Relaxed surfaces of Hf5Se4 (I4/m)

Miller indices refer to the conventional cell with roughly a = 10.2 Å, c = 3.5 Å. A slab's termination, or an adsorbate's site, needn't be the most stable one. Unless it was free, the lattice is the bulk crystal's, which may come from another functional.

A (110) slab (10 Hf and 8 Se atoms), relaxed in r2SCAN:
18
Lattice="3.5034 0 0 1.7517 7.3776 0 0 0 27.2705" pbc="T T F"
Se 1.752 5.795 7.566
Hf 1.752 0.467 7.725
Se 3.503 2.43 8.309
Hf 3.503 4.902 9.482
Hf 3.503 0.014 9.981
Hf 1.752 2.478 10.441
Se 1.752 4.975 11.586
Se 3.503 1.642 12.372
Hf 3.503 6.917 12.375
Hf 3.503 0.46 14.896
Se 3.503 5.736 14.898
Se 1.752 2.402 15.684
Hf 1.752 4.899 16.83
Hf 3.503 7.364 17.289
Hf 3.503 2.475 17.788
Se 3.503 4.948 18.962
Hf 1.752 6.91 19.546
Se 1.752 1.582 19.705

A (120) slab (25 Hf and 20 Se atoms), relaxed in r2SCAN:
45
Lattice="3.5034 0 0 0 23.3299 0 0 0 29.9299" pbc="T T F"
Se 0 22.434 7.62
Hf 1.752 1.073 8.284
Hf 1.752 21.182 9.257
Se 0 2.758 9.451
Se 1.752 6.197 9.796
Hf 0 23.255 10.35
Hf 0 8.104 10.584
Se 0 20.437 11.161
Hf 0 4.742 11.336
Hf 1.752 2.111 11.488
Se 1.752 9.806 11.744
Se 0 13.303 12.161
Hf 1.752 6.964 12.581
Hf 1.752 22.047 12.555
Hf 1.752 15.186 13.004
Se 0 0.74 13.116
Se 1.752 4.159 13.356
Hf 1.752 11.796 13.661
Hf 0 9.195 13.781
Se 0 16.842 14.227
Se 1.752 20.219 14.597
Hf 0 5.757 14.736
Hf 0 13.998 14.965
Hf 0 22.239 15.194
Se 1.752 7.777 15.332
Se 0 11.154 15.703
Hf 0 18.801 16.149
Hf 1.752 16.199 16.269
Se 1.752 0.507 16.574
Se 0 3.926 16.814
Hf 1.752 12.81 16.926
Hf 1.752 21.032 17.349
Hf 1.752 5.949 17.375
Se 0 14.693 17.768
Se 1.752 18.19 18.186
Hf 1.752 2.554 18.442
Hf 0 23.254 18.594
Se 0 7.558 18.769
Hf 0 19.892 19.346
Hf 0 4.741 19.58
Se 1.752 21.799 20.134
Se 0 1.908 20.479
Hf 1.752 6.814 20.673
Hf 1.752 3.593 21.646
Se 0 5.562 22.31

A (210) slab (25 Hf and 20 Se atoms), relaxed in r2SCAN:
45
Lattice="3.5034 0 0 0 23.3299 0 0 0 29.2688" pbc="T T F"
Hf 0 20.873 7.697
Se 1.752 22.93 7.831
Se 1.752 18.882 8.166
Hf 0 0.145 9.84
Se 0 15.868 9.926
Hf 1.752 13.812 9.976
Hf 1.752 21.122 10.034
Hf 0 18.598 10.271
Se 0 11.792 10.436
Se 1.752 0.133 11.879
Hf 1.752 16.567 11.932
Hf 0 14.058 12.246
Se 1.752 8.758 12.28
Se 1.752 19.298 12.264
Hf 0 6.69 12.372
Hf 1.752 11.493 12.53
Hf 0 21.404 12.465
Se 1.752 4.692 12.89
Se 0 16.339 14.029
Hf 0 9.53 14.26
Se 0 12.241 14.486
Hf 1.752 6.999 14.634
Hf 1.752 22.995 14.594
Hf 1.752 14.333 14.674
Se 0 1.757 14.783
Hf 0 4.468 15.009
Se 0 20.989 15.24
Se 1.752 9.306 16.379
Hf 1.752 2.505 16.739
Hf 0 15.924 16.804
Hf 0 7.308 16.897
Se 1.752 5.24 16.989
Se 1.752 18.03 17.005
Hf 0 23.27 17.023
Hf 1.752 20.761 17.337
Se 1.752 13.865 17.39
Se 0 2.206 18.832
Hf 0 18.73 18.998
Hf 1.752 16.206 19.235
Hf 1.752 0.186 19.293
Se 0 21.46 19.343
Hf 0 13.853 19.429
Se 1.752 18.446 21.103
Se 1.752 14.398 21.438
Hf 0 16.455 21.572

A (110) slab (5 Hf and 4 Se atoms), relaxed in RPBE:
9
Lattice="3.5296 0 0 1.7648 7.4936 0 0 0 19.9611" pbc="T T F"
Se 1.765 5.875 7.526
Hf 1.765 0.464 7.697
Se 3.53 2.468 8.304
Hf 3.53 4.968 9.495
Hf 0 0 9.981
Hf 1.765 2.526 10.466
Se 1.765 5.026 11.658
Hf 3.53 7.03 12.264
Se 3.53 1.619 12.435

A (110) slab with H added as an adsorbate (1 H, 10 Hf and 8 Se atoms), relaxed in RPBE with the first 10 atoms held:
19
Lattice="7.0592 0 0 1.7648 7.4936 0 0 0 19.9611" pbc="T T F"
Se 1.765 5.875 6.276
Se 5.294 5.875 6.276
Hf 1.765 0.464 6.447
Hf 5.294 0.464 6.447
Se 3.53 2.468 7.054
Se 7.059 2.468 7.054
Hf 3.53 4.968 8.245
Hf 7.059 4.968 8.245
Hf 0 0 8.731
Hf 3.53 0 8.731
Hf 1.802 2.482 9.191
Hf 5.25 2.525 9.212
Se 1.77 4.926 10.324
Se 5.286 5.108 10.464
Se 7.049 1.765 11.104
Hf 3.354 7.019 11.135
Hf 7.235 7.002 11.138
Se 3.533 1.466 11.255
H 1.766 6.762 12.4

A (110) slab with H added as an adsorbate (1 H, 10 Hf and 8 Se atoms), relaxed in RPBE with the first 10 atoms held:
19
Lattice="7.0592 0 0 1.7648 7.4936 0 0 0 19.9611" pbc="T T F"
Se 1.765 5.875 6.276
Se 5.294 5.875 6.276
Hf 1.765 0.464 6.447
Hf 5.294 0.464 6.447
Se 3.53 2.468 7.054
Se 7.059 2.468 7.054
Hf 3.53 4.968 8.245
Hf 7.059 4.968 8.245
Hf 0 0 8.731
Hf 3.53 0 8.731
Hf 1.767 2.534 9.205
Hf 5.293 2.525 9.217
Se 1.761 5.044 10.398
Se 5.299 5.042 10.394
Hf 7.061 7.017 11.014
Se 3.523 1.602 11.174
Se 7.065 1.604 11.172
Hf 3.526 6.994 11.198
H 3.556 6.292 12.948

A (110) slab with OH added as an adsorbate (1 H, 10 Hf, 1 O and 8 Se atoms), relaxed in RPBE with the first 10 atoms held:
20
Lattice="7.0592 0 0 1.7648 7.4936 0 0 0 19.9611" pbc="T T F"
Se 1.765 5.875 6.276
Se 5.294 5.875 6.276
Hf 1.765 0.464 6.447
Hf 5.294 0.464 6.447
Se 3.53 2.468 7.054
Se 7.059 2.468 7.054
Hf 3.53 4.968 8.245
Hf 7.059 4.968 8.245
Hf 0 0 8.731
Hf 3.53 0 8.731
Hf 1.767 2.529 9.21
Hf 5.293 2.524 9.21
Se 1.758 5.049 10.399
Se 5.301 5.045 10.398
Hf 7.061 7.035 10.994
Se 3.519 1.614 11.183
Se 7.072 1.614 11.179
Hf 3.527 6.978 11.294
O 3.538 6.477 13.186
H 3.536 5.855 13.922

A (110) slab with OH added as an adsorbate (1 H, 10 Hf, 1 O and 8 Se atoms), relaxed in RPBE with the first 10 atoms held:
20
Lattice="7.0592 0 0 1.7648 7.4936 0 0 0 19.9611" pbc="T T F"
Se 1.765 5.875 6.276
Se 5.294 5.875 6.276
Hf 1.765 0.464 6.447
Hf 5.294 0.464 6.447
Se 3.53 2.468 7.054
Se 7.059 2.468 7.054
Hf 3.53 4.968 8.245
Hf 7.059 4.968 8.245
Hf 0 0 8.731
Hf 3.53 0 8.731
Hf 1.799 2.488 9.179
Hf 5.254 2.53 9.208
Se 1.766 4.946 10.316
Se 5.288 5.119 10.469
Se 7.051 1.768 11.11
Se 3.534 1.498 11.241
Hf 3.394 7.035 11.166
Hf 7.197 7.019 11.174
O 1.767 6.761 12.707
H 1.773 5.885 13.131
